Relaxed structures from a DFT study of cyclo[C(CHCH2)CHCHCHCH] adsorbed on Ru(0001)

They can include metastable forms and reference structures, such as a clean host or a free molecule. Learned potentials proposed many of the starting structures, and made any amorphous part.

A slab (C7H7Ru64), relaxed in rev-vdW-DF2 with the first 32 atoms held:
78
Lattice="10.8425 0 0 -5.4212 9.3898 0 0 0 22.5" pbc="T T F"
Ru 0 1.565 6
Ru 2.711 1.565 6
Ru 5.421 1.565 6
Ru 8.132 1.565 6
Ru -1.355 3.912 6
Ru 1.355 3.912 6
Ru 4.066 3.912 6
Ru 6.777 3.912 6
Ru -2.711 6.26 6
Ru 0 6.26 6
Ru 2.711 6.26 6
Ru 5.421 6.26 6
Ru -4.066 8.607 6
Ru -1.355 8.607 6
Ru 1.355 8.607 6
Ru 4.066 8.607 6
Ru 1.355 0.783 8.138
Ru 4.066 0.783 8.138
Ru 6.777 0.783 8.138
Ru 9.487 0.783 8.138
Ru 0 3.13 8.138
Ru 2.711 3.13 8.138
Ru 5.421 3.13 8.138
Ru 8.132 3.13 8.138
Ru -1.355 5.477 8.138
Ru 1.355 5.477 8.138
Ru 4.066 5.477 8.138
Ru 6.777 5.477 8.138
Ru -2.711 7.825 8.138
Ru 0 7.825 8.138
Ru 2.711 7.825 8.138
Ru 5.421 7.825 8.138
Ru 8.14 1.559 10.245
Ru 0.002 1.556 10.263
Ru 2.722 1.563 10.273
Ru 5.42 1.564 10.262
Ru -1.343 3.911 10.257
Ru 1.364 3.908 10.28
Ru 4.07 3.911 10.264
Ru 6.782 3.917 10.255
Ru -2.703 6.26 10.274
Ru 0.002 6.259 10.277
Ru 2.72 6.255 10.29
Ru 5.432 6.261 10.278
Ru -4.064 8.605 10.262
Ru -1.352 8.608 10.272
Ru 1.365 8.605 10.268
Ru 4.076 8.607 10.263
Ru 1.373 0.772 12.328
Ru 4.026 0.761 12.328
Ru 6.768 0.756 12.339
Ru 0.044 3.139 12.316
Ru 2.685 3.113 12.326
Ru 8.174 3.148 12.313
Ru -1.334 5.498 12.322
Ru 1.346 5.476 12.33
Ru 4.055 5.492 12.34
Ru -2.709 7.832 12.335
Ru -0.007 7.808 12.326
Ru 2.728 7.788 12.32
Ru 5.434 7.845 12.329
Ru 9.483 0.782 12.433
Ru 5.405 3.157 12.41
Ru 6.781 5.512 12.351
C 5.611 4.425 14.257
C 8.305 2.87 14.443
H 6.541 5.037 14.418
C 7.094 0.834 14.493
C 9.266 1.749 14.526
C 6.968 2.286 14.459
C 5.712 3.004 14.529
C 8.531 0.524 14.558
H 4.736 4.939 14.687
H -0.574 1.866 14.938
H 8.512 3.825 14.931
H 6.342 0.199 14.968
H 4.875 2.502 15.024
H 3.496 8.981 14.968

A slab (C7H7Ru64), relaxed in rev-vdW-DF2 with the first 32 atoms held:
78
Lattice="10.8425 0 0 -5.4212 9.3898 0 0 0 22.5" pbc="T T F"
Ru 0 1.565 6
Ru 2.711 1.565 6
Ru 5.421 1.565 6
Ru 8.132 1.565 6
Ru -1.355 3.912 6
Ru 1.355 3.912 6
Ru 4.066 3.912 6
Ru 6.777 3.912 6
Ru -2.711 6.26 6
Ru 0 6.26 6
Ru 2.711 6.26 6
Ru 5.421 6.26 6
Ru -4.066 8.607 6
Ru -1.355 8.607 6
Ru 1.355 8.607 6
Ru 4.066 8.607 6
Ru 1.355 0.783 8.138
Ru 4.066 0.783 8.138
Ru 6.777 0.783 8.138
Ru 9.487 0.783 8.138
Ru 0 3.13 8.138
Ru 2.711 3.13 8.138
Ru 5.421 3.13 8.138
Ru 8.132 3.13 8.138
Ru -1.355 5.477 8.138
Ru 1.355 5.477 8.138
Ru 4.066 5.477 8.138
Ru 6.777 5.477 8.138
Ru -2.711 7.825 8.138
Ru 0 7.825 8.138
Ru 2.711 7.825 8.138
Ru 5.421 7.825 8.138
Ru 8.14 1.552 10.244
Ru -1.343 3.912 10.24
Ru 6.766 3.917 10.249
Ru 0.009 1.56 10.272
Ru 2.714 1.56 10.272
Ru 5.432 1.554 10.273
Ru 1.361 3.91 10.272
Ru 4.075 3.903 10.274
Ru -2.706 6.252 10.277
Ru 0.013 6.253 10.266
Ru 2.718 6.256 10.277
Ru 5.439 6.261 10.268
Ru -4.058 8.607 10.271
Ru -1.349 8.601 10.269
Ru 1.366 8.607 10.262
Ru 4.071 8.608 10.277
Ru 6.757 0.741 12.322
Ru 1.383 0.765 12.33
Ru 4.078 0.778 12.33
Ru 2.738 3.136 12.323
Ru 5.387 3.112 12.325
Ru 8.117 3.117 12.311
Ru -1.319 5.52 12.311
Ru 1.396 5.496 12.329
Ru 4.064 5.477 12.325
Ru -2.693 7.836 12.329
Ru 0.006 7.825 12.326
Ru 2.711 7.798 12.326
Ru 5.432 7.819 12.321
Ru 9.499 0.761 12.422
Ru 0.033 3.146 12.425
Ru 6.802 5.473 12.396
C 8.56 3.019 14.431
C 10.038 1.174 14.547
C 8.654 1.546 14.457
C -0.002 2.417 14.544
C -0.9 3.536 14.466
C 7.343 3.769 14.482
C 7.233 5.211 14.537
H 6.432 3.191 14.699
H 7.832 0.918 14.813
H -2.706 5.757 14.838
H -0.654 4.527 14.854
H 10.383 0.259 15.028
H 0.986 2.472 14.999
H 6.335 5.592 15.034

A slab (C7H7Ru64), relaxed in rev-vdW-DF2 with the first 32 atoms held:
78
Lattice="10.8425 0 0 -5.4212 9.3898 0 0 0 22.5" pbc="T T F"
Ru 0 1.565 6
Ru 2.711 1.565 6
Ru 5.421 1.565 6
Ru 8.132 1.565 6
Ru -1.355 3.912 6
Ru 1.355 3.912 6
Ru 4.066 3.912 6
Ru 6.777 3.912 6
Ru -2.711 6.26 6
Ru 0 6.26 6
Ru 2.711 6.26 6
Ru 5.421 6.26 6
Ru -4.066 8.607 6
Ru -1.355 8.607 6
Ru 1.355 8.607 6
Ru 4.066 8.607 6
Ru 1.355 0.783 8.138
Ru 4.066 0.783 8.138
Ru 6.777 0.783 8.138
Ru 9.487 0.783 8.138
Ru 0 3.13 8.138
Ru 2.711 3.13 8.138
Ru 5.421 3.13 8.138
Ru 8.132 3.13 8.138
Ru -1.355 5.477 8.138
Ru 1.355 5.477 8.138
Ru 4.066 5.477 8.138
Ru 6.777 5.477 8.138
Ru -2.711 7.825 8.138
Ru 0 7.825 8.138
Ru 2.711 7.825 8.138
Ru 5.421 7.825 8.138
Ru 4.074 8.585 10.25
Ru 0.023 1.568 10.25
Ru 2.708 1.556 10.279
Ru 5.428 1.557 10.271
Ru 8.12 1.569 10.252
Ru -1.347 3.914 10.26
Ru 1.363 3.907 10.275
Ru 4.067 3.912 10.286
Ru 6.787 3.913 10.269
Ru 5.427 6.246 10.283
Ru -2.707 6.254 10.266
Ru 0.007 6.259 10.272
Ru 2.718 6.253 10.276
Ru -4.061 8.607 10.253
Ru -1.351 8.61 10.263
Ru 1.361 8.604 10.264
Ru 4.062 0.779 12.33
Ru 9.465 0.774 12.288
Ru 2.72 3.131 12.332
Ru 0.018 3.175 12.315
Ru 5.402 3.152 12.321
Ru -1.352 5.509 12.323
Ru 1.36 5.484 12.33
Ru 4.066 5.465 12.336
Ru 6.787 5.478 12.329
Ru -2.684 7.813 12.321
Ru -0.01 7.816 12.326
Ru 2.712 7.783 12.321
Ru 5.456 7.796 12.347
Ru 6.765 0.782 12.374
Ru 8.141 3.136 12.418
Ru 1.33 0.764 12.469
C -4.565 9.046 14.329
C 8.601 0.331 14.403
C 9.714 1.258 14.406
H 5.537 8.189 14.363
C 0.308 0.971 14.499
C 7.341 1.076 14.483
C 7.707 2.502 14.547
C 9.136 2.618 14.47
H 3.26 8.672 14.71
H -1.145 3.471 14.86
H -3.659 8.776 14.878
H 0.91 1.715 15.033
H 7.064 3.253 15.006
H 6.5 0.687 15.063
